Relaxed structures: Cmcm TiSi2(010) on I4/m Zr5Te4(110)

10 cells of TiSi2(010) on 4 of Zr5Te4(110), with [10-2] along [001]; the film is strained by −2.4% and −3.5% in the plane and +1.7% along its normal. The learned potential PET-MAD placed the film on the substrate, for up to three pairs of terminations. DFT then relaxed up to 6 Å on each side of the interface, with the rest of the substrate held and the rest of the film rigid, and the same atoms of each slab alone.

The interface (80 Si, 32 Te, 40 Ti and 40 Zr atoms), relaxed in r2SCAN+rVV10:
192
Lattice="-7.7392 0 0 0 -15.2794 0 0 0 40.32" pbc="T T F"
Te -3.871 -13.599 6.825
Te -0.001 -13.599 6.825
Te -5.806 -5.959 6.825
Te -1.936 -5.959 6.825
Zr -3.872 -8.093 7.179
Zr -0.002 -8.093 7.179
Zr -5.807 -0.453 7.179
Zr -1.937 -0.453 7.179
Te -5.805 -10.215 7.605
Te -1.936 -10.215 7.605
Te -3.87 -2.575 7.605
Te -0.001 -2.575 7.605
Zr -5.804 -12.844 8.908
Zr -1.934 -12.844 8.908
Zr -7.738 -5.205 8.908
Zr -3.869 -5.205 8.908
Zr -5.805 -7.651 9.429
Zr -1.935 -7.651 9.429
Zr -3.87 -0.012 9.429
Zr -0.001 -0.012 9.429
Zr -7.737 -10.102 9.832
Zr -3.868 -10.102 9.832
Zr -5.803 -2.463 9.832
Zr -1.933 -2.463 9.832
Te -3.87 -12.735 11.136
Te 0 -12.735 11.136
Te -5.804 -5.095 11.136
Te -1.935 -5.095 11.136
Zr -5.804 -14.833 11.847
Zr -1.935 -14.833 11.847
Zr -3.87 -7.193 11.847
Zr 0 -7.193 11.847
Te -5.804 -9.396 11.924
Te -1.935 -9.396 11.924
Te -3.87 -1.756 11.924
Te 0 -1.756 11.924
Te -5.804 -13.523 14.475
Te -1.935 -13.523 14.475
Te -3.87 -5.884 14.475
Te 0 -5.884 14.475
Zr -5.804 -8.086 14.553
Zr -1.935 -8.086 14.553
Zr -3.87 -0.447 14.553
Zr 0 -0.447 14.553
Te -3.832 -10.195 15.23
Te -0.001 -10.214 15.169
Te -5.817 -2.525 15.241
Te -1.957 -2.534 15.277
Zr -3.877 -12.821 16.615
Zr -0.065 -12.804 16.636
Zr -5.683 -5.155 16.555
Zr -1.973 -5.175 16.553
Zr -5.843 -15.258 17.05
Zr -7.726 -7.689 16.983
Zr -3.815 -7.625 16.998
Zr -1.972 -15.269 17.053
Zr -5.815 -10.14 17.332
Zr -1.852 -10.165 17.406
Zr -3.928 -2.508 17.439
Zr 0 -2.469 17.442
Te -7.67 -5.137 18.552
Te -5.856 -12.675 18.812
Te -2.038 -12.722 18.897
Te -3.749 -5.146 18.879
Te -3.835 -9.417 19.336
Te -7.537 -9.438 19.526
Zr -1.719 -7.296 19.54
Te -2.051 -1.819 19.502
Zr -4.009 -14.752 19.647
Zr -0.147 -14.773 19.562
Zr -5.69 -7.146 19.615
Te -5.919 -1.654 19.575
Si -0.081 -5.471 21.259
Ti -5.421 -12.347 21.786
Ti -2.297 -13.772 21.866
Ti -0.822 -10.734 21.874
Ti -5.49 -4.668 21.947
Ti -0.783 -3.114 21.947
Ti -3.842 -1.612 21.888
Ti -3.954 -9.204 21.978
Ti -7.107 -7.76 21.97
Ti -2.444 -6.155 21.969
Ti -6.833 -0.146 22.019
Si -7.709 -13.077 22.19
Si -1.478 -0.747 22.329
Si -4.556 -14.569 22.36
Si -3.141 -11.504 22.363
Si -6.235 -10.069 22.395
Si -1.666 -8.458 22.432
Si -4.787 -6.957 22.383
Si -3.131 -3.885 22.494
Si -6.197 -2.444 22.589
Si -6.397 -6.104 23.847
Si -1.406 -4.743 23.838
Si -6.188 -13.797 23.928
Si -1.526 -12.304 23.916
Si -4.678 -10.778 24.016
Si -0.066 -9.274 24.004
Si -3.196 -7.716 24.031
Si -3.07 -0.08 23.985
Si -4.633 -3.141 24.135
Si -0.045 -1.58 24.064
Ti -0.774 -14.565 24.693
Ti -3.871 -13.067 24.685
Ti -6.983 -11.543 24.696
Ti -2.363 -10.018 24.699
Ti -5.499 -8.453 24.695
Ti -0.845 -7.002 24.741
Ti -3.893 -5.429 24.698
Ti -2.325 -2.399 24.716
Ti -5.419 -0.821 24.709
Ti -6.975 -3.856 24.759
Si -4.656 -14.586 26.703
Si -2.334 -13.824 26.685
Si -0.016 -13.059 26.704
Si -5.434 -12.299 26.686
Si -3.119 -11.535 26.701
Si -0.804 -10.774 26.684
Si -6.225 -10.01 26.702
Si -3.91 -9.242 26.685
Si -1.586 -8.486 26.717
Si -7.002 -7.716 26.693
Si -4.685 -6.95 26.699
Si -2.355 -6.19 26.691
Si -0.03 -5.428 26.706
Si -5.442 -4.665 26.697
Si -3.11 -3.904 26.702
Si -0.797 -3.136 26.705
Si -6.207 -2.358 26.725
Si -3.88 -1.604 26.694
Si -1.564 -0.837 26.7
Si -6.978 -0.067 26.692
Ti -6.216 -13.827 28.714
Ti -1.572 -12.299 28.714
Ti -4.668 -10.771 28.714
Ti -0.025 -9.243 28.714
Ti -3.12 -7.715 28.714
Ti -6.216 -6.187 28.714
Ti -1.572 -4.659 28.714
Ti -4.668 -3.131 28.714
Ti -0.025 -1.603 28.714
Ti -3.12 -0.076 28.714
Si -0.798 -14.59 29.37
Si -3.894 -13.062 29.37
Si -6.99 -11.534 29.37
Si -2.346 -10.006 29.37
Si -5.442 -8.478 29.37
Si -0.798 -6.95 29.37
Si -3.894 -5.422 29.37
Si -6.99 -3.894 29.37
Si -2.346 -2.366 29.37
Si -5.442 -0.839 29.37
Si -2.349 -13.827 31
Si -5.445 -12.299 31
Si -0.801 -10.771 31
Si -3.897 -9.243 31
Si -6.993 -7.715 31
Si -2.349 -6.188 31
Si -5.445 -4.66 31
Si -0.801 -3.132 31
Si -3.897 -1.604 31
Si -6.993 -0.076 31
Ti -4.671 -14.592 31.536
Ti -0.027 -13.064 31.536
Ti -3.123 -11.536 31.536
Ti -6.218 -10.008 31.536
Ti -1.575 -8.481 31.536
Ti -4.671 -6.953 31.536
Ti -0.027 -5.425 31.536
Ti -3.123 -3.897 31.536
Ti -6.218 -2.369 31.536
Ti -1.575 -0.841 31.536
Si -0.798 -14.589 33.6
Si -6.218 -13.826 33.588
Si -3.894 -13.061 33.6
Si -1.575 -12.298 33.588
Si -6.989 -11.534 33.6
Si -4.67 -10.77 33.588
Si -2.346 -10.005 33.6
Si -0.027 -9.242 33.588
Si -5.441 -8.478 33.6
Si -3.122 -7.715 33.588
Si -0.798 -6.95 33.6
Si -6.218 -6.187 33.588
Si -3.894 -5.422 33.6
Si -1.575 -4.659 33.588
Si -6.989 -3.894 33.6
Si -4.67 -3.131 33.588
Si -2.346 -2.366 33.6
Si -0.027 -1.603 33.588
Si -5.441 -0.838 33.6
Si -3.122 -0.075 33.588

The strained slab of Cmcm TiSi2(010) alone (80 Si and 40 Ti atoms), relaxed in r2SCAN+rVV10:
120
Lattice="-7.7392 0 0 0 -15.2794 0 0 0 25.92" pbc="T T F"
Si -6.218 -9.996 6.922
Si -1.546 -0.852 6.919
Si -0.012 -5.424 6.951
Ti -0.733 -10.781 7.641
Ti -3.955 -9.232 7.646
Ti -6.984 -7.708 7.587
Ti -0.78 -3.139 7.587
Ti -3.809 -1.615 7.645
Ti -7.031 -0.067 7.641
Ti -2.296 -13.883 7.667
Ti -5.468 -12.245 7.668
Ti -2.275 -6.209 7.651
Ti -5.489 -4.639 7.651
Si -4.655 -14.592 8.043
Si -3.109 -11.535 8.044
Si -0.012 -13.064 8.103
Si -1.558 -8.506 8.11
Si -4.675 -6.929 8.118
Si -3.089 -3.919 8.119
Si -6.206 -2.342 8.111
Si -4.796 -10.68 9.541
Si -7.586 -9.339 9.508
Si -6.384 -6.069 9.509
Si -1.379 -4.779 9.509
Si -0.178 -1.508 9.508
Si -2.968 -0.167 9.541
Si -6.19 -13.843 9.702
Si -1.573 -12.284 9.703
Si -3.11 -7.713 9.706
Si -4.653 -3.135 9.707
Ti -0.771 -14.539 10.434
Ti -3.882 -13.064 10.369
Ti -6.993 -11.589 10.433
Ti -2.335 -9.999 10.366
Ti -5.437 -8.385 10.422
Ti -0.779 -7.051 10.416
Ti -3.882 -5.424 10.363
Ti -6.984 -3.797 10.416
Ti -2.327 -2.463 10.421
Ti -5.428 -0.849 10.366
Si -4.651 -14.601 12.382
Si -2.343 -13.827 12.382
Si -0.012 -13.064 12.422
Si -5.421 -12.302 12.382
Si -3.112 -11.527 12.382
Si -0.786 -10.771 12.377
Si -6.202 -10.005 12.388
Si -3.887 -9.24 12.372
Si -1.557 -8.49 12.401
Si -6.978 -7.714 12.394
Si -4.659 -6.938 12.399
Si -2.327 -6.194 12.37
Si -0.012 -5.424 12.385
Si -5.437 -4.655 12.37
Si -3.104 -3.91 12.398
Si -0.786 -3.135 12.394
Si -6.206 -2.359 12.401
Si -3.877 -1.609 12.372
Si -1.561 -0.844 12.388
Si -6.977 -0.078 12.377
Ti -6.203 -13.829 14.406
Ti -1.56 -12.301 14.406
Ti -4.655 -10.773 14.406
Ti -0.012 -9.245 14.406
Ti -3.108 -7.717 14.406
Ti -6.203 -6.189 14.406
Ti -1.56 -4.661 14.406
Ti -4.655 -3.133 14.406
Ti -0.012 -1.605 14.406
Ti -3.108 -0.077 14.406
Si -0.785 -14.592 15.062
Si -3.881 -13.064 15.062
Si -6.977 -11.536 15.062
Si -2.333 -10.008 15.062
Si -5.429 -8.48 15.062
Si -0.785 -6.952 15.062
Si -3.881 -5.424 15.062
Si -6.977 -3.896 15.062
Si -2.333 -2.368 15.062
Si -5.429 -0.84 15.062
Si -2.336 -13.829 16.692
Si -5.432 -12.301 16.692
Si -0.789 -10.773 16.692
Si -3.884 -9.245 16.692
Si -6.98 -7.717 16.692
Si -2.336 -6.189 16.692
Si -5.432 -4.661 16.692
Si -0.789 -3.133 16.692
Si -3.884 -1.605 16.692
Si -6.98 -0.077 16.692
Ti -4.658 -14.594 17.228
Ti -0.014 -13.066 17.228
Ti -3.11 -11.538 17.228
Ti -6.206 -10.01 17.228
Ti -1.562 -8.482 17.228
Ti -4.658 -6.954 17.228
Ti -0.014 -5.426 17.228
Ti -3.11 -3.898 17.228
Ti -6.206 -2.37 17.228
Ti -1.562 -0.842 17.228
Si -0.785 -14.591 19.292
Si -6.205 -13.828 19.281
Si -3.881 -13.063 19.292
Si -1.562 -12.3 19.281
Si -6.976 -11.535 19.292
Si -4.657 -10.772 19.281
Si -2.333 -10.007 19.292
Si -0.014 -9.244 19.281
Si -5.428 -8.479 19.292
Si -3.11 -7.716 19.281
Si -0.785 -6.951 19.292
Si -6.205 -6.188 19.281
Si -3.881 -5.423 19.292
Si -1.562 -4.66 19.281
Si -6.976 -3.895 19.292
Si -4.657 -3.132 19.281
Si -2.333 -2.367 19.292
Si -0.014 -1.604 19.281
Si -5.428 -0.839 19.292
Si -3.11 -0.076 19.281

The interface (80 Si, 32 Te, 40 Ti and 40 Zr atoms), relaxed in r2SCAN+rVV10:
192
Lattice="-7.7392 0 0 0 -15.2794 0 0 0 40.32" pbc="T T F"
Te -3.871 -13.599 6.582
Te -0.001 -13.599 6.582
Te -5.806 -5.959 6.582
Te -1.936 -5.959 6.582
Zr -3.872 -8.093 6.937
Zr -0.002 -8.093 6.937
Zr -5.807 -0.453 6.937
Zr -1.937 -0.453 6.937
Te -5.805 -10.215 7.363
Te -1.936 -10.215 7.363
Te -3.87 -2.575 7.363
Te -0.001 -2.575 7.363
Zr -5.804 -12.844 8.666
Zr -1.934 -12.844 8.666
Zr -7.738 -5.205 8.666
Zr -3.869 -5.205 8.666
Zr -5.805 -7.651 9.186
Zr -1.935 -7.651 9.186
Zr -3.87 -0.012 9.186
Zr -0.001 -0.012 9.186
Zr -7.737 -10.102 9.589
Zr -3.868 -10.102 9.589
Zr -5.803 -2.463 9.589
Zr -1.933 -2.463 9.589
Te -3.87 -12.735 10.893
Te 0 -12.735 10.893
Te -5.804 -5.095 10.893
Te -1.935 -5.095 10.893
Zr -5.804 -14.833 11.604
Zr -1.935 -14.833 11.604
Zr -3.87 -7.193 11.604
Zr 0 -7.193 11.604
Te -5.804 -9.396 11.682
Te -1.935 -9.396 11.682
Te -3.87 -1.756 11.682
Te 0 -1.756 11.682
Te -5.804 -13.523 14.233
Te -1.935 -13.523 14.233
Te -3.87 -5.884 14.233
Te 0 -5.884 14.233
Zr -5.804 -8.086 14.31
Zr -1.935 -8.086 14.31
Zr -3.87 -0.447 14.31
Zr 0 -0.447 14.31
Te -3.897 -10.189 14.968
Te -0.006 -10.185 14.995
Te -5.772 -2.56 14.975
Te -1.947 -2.55 14.983
Zr -3.885 -12.817 16.34
Zr -0.015 -12.811 16.317
Zr -5.771 -5.195 16.347
Zr -1.95 -5.184 16.349
Zr -5.835 -0.005 16.748
Zr -3.871 -7.632 16.781
Zr -0.04 -7.643 16.798
Zr -1.9 -0.007 16.795
Zr -1.995 -10.141 17.132
Zr -7.717 -2.522 17.114
Zr -5.81 -10.128 17.179
Zr -3.853 -2.523 17.206
Te -5.822 -12.766 18.492
Te -1.947 -12.727 18.503
Te -7.727 -5.1 18.507
Te -3.868 -5.181 18.59
Te -0.086 -9.495 19.194
Te -1.869 -1.911 19.2
Te -5.816 -1.706 19.187
Zr -3.772 -14.819 19.32
Te -3.887 -9.341 19.254
Zr -5.94 -7.261 19.388
Zr -1.815 -7.144 19.535
Zr -0.152 -14.824 19.555
Si -5.33 -13.805 21.288
Si -2.136 -15.172 21.491
Si -0.56 -4.551 21.534
Si -6.686 -9.044 21.625
Si -5.167 -5.964 21.55
Si -6.73 -1.393 21.691
Si -0.518 -12.215 21.79
Si -3.643 -10.663 21.761
Si -3.658 -2.971 21.997
Si -2.046 -7.558 22.131
Ti -2.886 -12.927 22.325
Ti -4.371 -8.331 22.27
Ti -1.322 -2.208 22.304
Ti -7.508 -14.446 22.443
Ti -5.953 -11.412 22.404
Ti -1.26 -9.886 22.361
Ti -7.478 -6.771 22.366
Ti -2.858 -5.247 22.381
Ti -5.99 -3.734 22.409
Ti -4.414 -0.693 22.437
Si -3.641 -14.439 24.341
Si -4.412 -12.157 24.341
Si -2.09 -11.401 24.326
Si -7.496 -10.626 24.347
Si -5.175 -9.862 24.317
Si -2.851 -9.106 24.334
Si -0.52 -8.336 24.344
Si -5.942 -7.567 24.295
Si -3.631 -6.796 24.331
Si -1.299 -6.024 24.339
Si -6.728 -5.274 24.34
Si -2.085 -3.742 24.349
Si -2.858 -1.455 24.348
Si -5.952 -15.201 24.377
Si -1.33 -13.683 24.35
Si -6.728 -12.913 24.366
Si -4.418 -4.505 24.36
Si -7.516 -2.988 24.352
Si -5.192 -2.216 24.375
Si -0.54 -0.703 24.353
Ti -2.086 -7.571 26.347
Ti -2.088 -15.207 26.384
Ti -5.177 -13.68 26.397
Ti -0.544 -12.151 26.372
Ti -3.633 -10.623 26.364
Ti -6.718 -9.093 26.364
Ti -5.182 -6.046 26.371
Ti -0.538 -4.509 26.384
Ti -3.631 -2.987 26.373
Ti -6.739 -1.456 26.388
Si -7.503 -14.444 26.974
Si -2.86 -12.916 26.974
Si -5.955 -11.388 26.974
Si -1.312 -9.86 26.974
Si -4.407 -8.332 26.974
Si -7.503 -6.804 26.974
Si -2.86 -5.276 26.974
Si -5.955 -3.748 26.974
Si -1.312 -2.22 26.974
Si -4.407 -0.692 26.974
Si -5.957 -15.208 28.58
Si -1.313 -13.68 28.58
Si -4.409 -12.152 28.58
Si -7.505 -10.624 28.58
Si -2.861 -9.097 28.58
Si -5.957 -7.569 28.58
Si -1.313 -6.041 28.58
Si -4.409 -4.513 28.58
Si -7.505 -2.985 28.58
Si -2.861 -1.457 28.58
Ti -3.634 -14.445 29.178
Ti -6.73 -12.917 29.178
Ti -2.087 -11.389 29.178
Ti -5.182 -9.861 29.178
Ti -0.539 -8.333 29.178
Ti -3.634 -6.805 29.178
Ti -6.73 -5.277 29.178
Ti -2.087 -3.749 29.178
Ti -5.182 -2.221 29.178
Ti -0.539 -0.693 29.178
Si -2.085 -15.206 31.185
Si -7.503 -14.442 31.2
Si -5.181 -13.678 31.185
Si -2.86 -12.914 31.2
Si -0.537 -12.15 31.185
Si -5.956 -11.386 31.2
Si -3.633 -10.623 31.185
Si -1.312 -9.858 31.2
Si -6.729 -9.095 31.185
Si -4.408 -8.33 31.2
Si -2.085 -7.567 31.185
Si -7.503 -6.802 31.2
Si -5.181 -6.039 31.185
Si -2.86 -5.274 31.2
Si -0.537 -4.511 31.185
Si -5.956 -3.746 31.2
Si -3.633 -2.983 31.185
Si -1.312 -2.219 31.2
Si -6.729 -1.455 31.185
Si -4.408 -0.691 31.2
Ti -5.959 -15.208 33.165
Ti -1.315 -13.68 33.165
Ti -4.411 -12.152 33.165
Ti -7.507 -10.624 33.165
Ti -2.863 -9.096 33.165
Ti -5.959 -7.569 33.165
Ti -1.315 -6.04 33.165
Ti -4.411 -4.513 33.165
Ti -7.507 -2.985 33.165
Ti -2.863 -1.457 33.165
Si -3.637 -14.444 33.827
Si -6.733 -12.916 33.827
Si -2.09 -11.388 33.827
Si -5.185 -9.86 33.827
Si -0.542 -8.332 33.827
Si -3.637 -6.804 33.827
Si -6.733 -5.277 33.827
Si -2.09 -3.749 33.827
Si -5.185 -2.221 33.827
Si -0.542 -0.693 33.827

The strained slab of Cmcm TiSi2(010) alone (80 Si and 40 Ti atoms), relaxed in r2SCAN+rVV10:
120
Lattice="-7.7392 0 0 0 -15.2794 0 0 0 25.6" pbc="T T F"
Si -2.102 -15.224 6.833
Si -5.198 -13.696 6.833
Si -0.554 -12.168 6.832
Si -3.65 -10.64 6.832
Si -6.746 -9.112 6.833
Si -2.102 -7.584 6.833
Si -5.198 -6.056 6.833
Si -0.554 -4.528 6.832
Si -3.65 -3 6.833
Si -6.746 -1.472 6.833
Ti -7.52 -14.46 7.403
Ti -2.876 -12.932 7.403
Ti -5.972 -11.404 7.403
Ti -1.328 -9.876 7.403
Ti -4.424 -8.348 7.403
Ti -7.52 -6.82 7.403
Ti -2.876 -5.292 7.403
Ti -5.972 -3.764 7.403
Ti -1.328 -2.236 7.403
Ti -4.424 -0.708 7.403
Si -5.972 -15.223 9.379
Si -3.65 -14.459 9.376
Si -1.328 -13.695 9.379
Si -6.746 -12.932 9.376
Si -4.424 -12.168 9.379
Si -2.102 -11.404 9.376
Si -7.519 -10.64 9.379
Si -5.198 -9.876 9.376
Si -2.876 -9.112 9.379
Si -0.554 -8.348 9.376
Si -5.972 -7.584 9.379
Si -3.65 -6.82 9.376
Si -1.328 -6.056 9.379
Si -6.746 -5.292 9.376
Si -4.424 -4.528 9.379
Si -2.102 -3.764 9.376
Si -7.52 -3 9.379
Si -5.198 -2.237 9.376
Si -2.876 -1.472 9.379
Si -0.554 -0.708 9.376
Ti -2.102 -15.224 11.394
Ti -5.198 -13.696 11.394
Ti -0.554 -12.168 11.394
Ti -3.65 -10.64 11.394
Ti -6.745 -9.112 11.394
Ti -2.102 -7.584 11.394
Ti -5.198 -6.056 11.394
Ti -0.554 -4.528 11.394
Ti -3.65 -3 11.394
Ti -6.745 -1.472 11.394
Si -7.519 -14.46 12.004
Si -2.876 -12.932 12.004
Si -5.971 -11.404 12.004
Si -1.328 -9.876 12.004
Si -4.423 -8.348 12.004
Si -7.519 -6.82 12.004
Si -2.876 -5.292 12.004
Si -5.971 -3.764 12.004
Si -1.328 -2.236 12.004
Si -4.423 -0.708 12.004
Si -5.973 -15.224 13.611
Si -1.329 -13.696 13.611
Si -4.425 -12.168 13.611
Si -7.521 -10.64 13.611
Si -2.877 -9.113 13.611
Si -5.973 -7.585 13.611
Si -1.329 -6.057 13.611
Si -4.425 -4.529 13.611
Si -7.521 -3.001 13.611
Si -2.877 -1.473 13.611
Ti -3.65 -14.461 14.209
Ti -6.746 -12.933 14.209
Ti -2.103 -11.405 14.209
Ti -5.198 -9.877 14.209
Ti -0.555 -8.349 14.209
Ti -3.65 -6.821 14.209
Ti -6.746 -5.293 14.209
Ti -2.103 -3.765 14.209
Ti -5.198 -2.237 14.209
Ti -0.555 -0.709 14.209
Si -2.101 -15.222 16.216
Si -7.519 -14.458 16.231
Si -5.197 -13.694 16.216
Si -2.876 -12.93 16.231
Si -0.553 -12.166 16.216
Si -5.972 -11.402 16.231
Si -3.649 -10.638 16.216
Si -1.328 -9.874 16.231
Si -6.745 -9.111 16.216
Si -4.424 -8.346 16.231
Si -2.101 -7.583 16.216
Si -7.519 -6.818 16.231
Si -5.197 -6.055 16.216
Si -2.876 -5.29 16.231
Si -0.553 -4.527 16.216
Si -5.972 -3.762 16.231
Si -3.649 -2.999 16.216
Si -1.328 -2.234 16.231
Si -6.745 -1.471 16.216
Si -4.424 -0.706 16.231
Ti -5.975 -15.224 18.195
Ti -1.332 -13.696 18.195
Ti -4.427 -12.168 18.195
Ti -7.523 -10.64 18.195
Ti -2.879 -9.112 18.195
Ti -5.975 -7.584 18.195
Ti -1.332 -6.056 18.195
Ti -4.427 -4.528 18.195
Ti -7.523 -3.001 18.195
Ti -2.879 -1.473 18.195
Si -3.654 -14.46 18.858
Si -6.749 -12.932 18.858
Si -2.106 -11.404 18.858
Si -5.201 -9.876 18.858
Si -0.558 -8.348 18.858
Si -3.654 -6.82 18.858
Si -6.749 -5.293 18.858
Si -2.106 -3.764 18.858
Si -5.201 -2.237 18.858
Si -0.558 -0.709 18.858

The interface (80 Si, 32 Te, 40 Ti and 40 Zr atoms), relaxed in r2SCAN+rVV10:
192
Lattice="-7.7392 0 0 0 -15.2794 0 0 0 40.32" pbc="T T F"
Te -3.871 -13.599 6.672
Te -0.001 -13.599 6.672
Te -5.806 -5.959 6.672
Te -1.936 -5.959 6.672
Zr -3.872 -8.093 7.027
Zr -0.002 -8.093 7.027
Zr -5.807 -0.453 7.027
Zr -1.937 -0.453 7.027
Te -5.805 -10.215 7.453
Te -1.936 -10.215 7.453
Te -3.87 -2.575 7.453
Te -0.001 -2.575 7.453
Zr -5.804 -12.844 8.756
Zr -1.934 -12.844 8.756
Zr -7.738 -5.205 8.756
Zr -3.869 -5.205 8.756
Zr -5.805 -7.651 9.276
Zr -1.935 -7.651 9.276
Zr -3.87 -0.012 9.276
Zr -0.001 -0.012 9.276
Zr -7.737 -10.102 9.679
Zr -3.868 -10.102 9.679
Zr -5.803 -2.463 9.679
Zr -1.933 -2.463 9.679
Te -3.87 -12.735 10.983
Te 0 -12.735 10.983
Te -5.804 -5.095 10.983
Te -1.935 -5.095 10.983
Zr -5.804 -14.833 11.694
Zr -1.935 -14.833 11.694
Zr -3.87 -7.193 11.694
Zr 0 -7.193 11.694
Te -5.804 -9.396 11.771
Te -1.935 -9.396 11.771
Te -3.87 -1.756 11.771
Te 0 -1.756 11.771
Te -5.804 -13.523 14.323
Te -1.935 -13.523 14.323
Te -3.87 -5.884 14.323
Te 0 -5.884 14.323
Zr -5.804 -8.086 14.4
Zr -1.935 -8.086 14.4
Zr -3.87 -0.447 14.4
Zr 0 -0.447 14.4
Te -3.858 -10.203 15.05
Te -7.726 -10.187 15.103
Te -1.944 -2.55 15.097
Te -5.836 -2.546 15.065
Zr -7.735 -12.838 16.436
Zr -5.741 -5.179 16.45
Zr -3.897 -12.829 16.468
Zr -1.959 -5.197 16.453
Zr -5.823 -15.251 16.846
Zr -3.856 -7.634 16.836
Zr -1.989 -15.272 16.884
Zr -7.696 -7.623 16.867
Zr -3.93 -2.561 17.226
Zr -5.731 -10.145 17.264
Zr -1.957 -10.132 17.266
Zr -0.017 -2.429 17.29
Te -1.899 -12.76 18.621
Te -7.692 -5.082 18.58
Te -5.874 -12.792 18.657
Te -3.829 -5.244 18.708
Te -7.687 -9.48 19.223
Te -3.821 -9.319 19.319
Te -2.114 -1.817 19.26
Te -5.772 -1.612 19.279
Zr -1.67 -7.236 19.613
Zr -5.911 -7.155 19.754
Zr -0.262 -15.033 19.89
Zr -3.855 -14.464 19.88
Si -7.635 -6.242 21.919
Si -0.662 -11.521 22.035
Si -5.29 -5.44 22.03
Si -2.126 -14.641 22.082
Si -5.249 -13.148 22.102
Si -2.975 -12.344 22.087
Si -1.455 -9.219 22.106
Si -0.619 -3.923 22.122
Si -7.551 -13.775 22.214
Si -6.053 -10.876 22.187
Si -3.792 -10.091 22.184
Si -6.773 -8.486 22.171
Si -4.537 -7.692 22.192
Si -2.227 -6.93 22.205
Si -2.962 -4.664 22.161
Si -6.041 -3.142 22.239
Si -3.736 -2.443 22.207
Si -6.815 -0.835 22.24
Si -1.357 -1.668 22.252
Si -4.493 -0.177 22.286
Ti -1.404 -13.072 24.179
Ti -7.61 -10.025 24.155
Ti -2.974 -8.511 24.184
Ti -6.06 -6.983 24.22
Ti -1.403 -5.446 24.221
Ti -2.934 -0.884 24.234
Ti -6.045 -14.614 24.266
Ti -4.484 -11.593 24.251
Ti -4.507 -3.936 24.278
Ti -7.596 -2.392 24.286
Si -3.711 -13.867 24.79
Si -6.821 -12.314 24.806
Si -2.178 -10.795 24.788
Si -5.282 -9.291 24.789
Si -0.644 -7.745 24.802
Si -3.724 -6.217 24.806
Si -6.831 -4.687 24.788
Si -2.183 -3.171 24.798
Si -5.272 -1.639 24.831
Si -0.626 -0.094 24.804
Si -2.176 -14.618 26.425
Si -5.271 -13.093 26.413
Si -0.634 -11.562 26.407
Si -3.725 -10.037 26.408
Si -6.823 -8.513 26.401
Si -2.18 -6.98 26.42
Si -5.281 -5.456 26.407
Si -0.634 -3.933 26.415
Si -3.718 -2.401 26.429
Si -6.824 -0.869 26.431
Ti -7.596 -13.858 27.048
Ti -2.952 -12.33 27.048
Ti -6.048 -10.802 27.048
Ti -1.404 -9.274 27.048
Ti -4.5 -7.747 27.048
Ti -7.596 -6.219 27.048
Ti -2.952 -4.691 27.048
Ti -6.048 -3.163 27.048
Ti -1.404 -1.635 27.048
Ti -4.5 -0.107 27.048
Si -6.047 -14.622 29.047
Si -3.725 -13.858 29.044
Si -1.403 -13.094 29.047
Si -6.82 -12.33 29.044
Si -4.499 -11.566 29.047
Si -2.177 -10.802 29.044
Si -7.594 -10.038 29.047
Si -5.273 -9.274 29.044
Si -2.951 -8.51 29.047
Si -0.629 -7.746 29.044
Si -6.047 -6.982 29.047
Si -3.725 -6.218 29.044
Si -1.403 -5.454 29.047
Si -6.82 -4.69 29.044
Si -4.499 -3.926 29.047
Si -2.177 -3.162 29.044
Si -7.594 -2.398 29.047
Si -5.273 -1.634 29.044
Si -2.951 -0.87 29.047
Si -0.629 -0.106 29.044
Ti -2.179 -14.624 31.004
Ti -5.275 -13.096 31.004
Ti -0.631 -11.568 31.004
Ti -3.727 -10.04 31.004
Ti -6.823 -8.512 31.004
Ti -2.179 -6.984 31.004
Ti -5.275 -5.456 31.004
Ti -0.631 -3.928 31.004
Ti -3.727 -2.4 31.004
Ti -6.823 -0.873 31.004
Si -7.597 -13.86 31.747
Si -2.953 -12.332 31.747
Si -6.049 -10.804 31.747
Si -1.405 -9.276 31.747
Si -4.501 -7.748 31.747
Si -7.597 -6.22 31.747
Si -2.953 -4.692 31.747
Si -6.049 -3.164 31.747
Si -1.405 -1.636 31.747
Si -4.501 -0.108 31.747
Si -6.053 -14.625 33.492
Si -1.409 -13.097 33.492
Si -4.505 -11.569 33.492
Si -7.6 -10.041 33.492
Si -2.957 -8.513 33.492
Si -6.053 -6.985 33.492
Si -1.409 -5.457 33.492
Si -4.505 -3.929 33.492
Si -7.6 -2.401 33.492
Si -2.957 -0.874 33.492
Ti -3.729 -13.86 33.711
Ti -6.825 -12.332 33.711
Ti -2.182 -10.804 33.711
Ti -5.277 -9.276 33.711
Ti -0.634 -7.748 33.711
Ti -3.729 -6.22 33.711
Ti -6.825 -4.692 33.711
Ti -2.182 -3.164 33.711
Ti -5.277 -1.637 33.711
Ti -0.634 -0.109 33.711
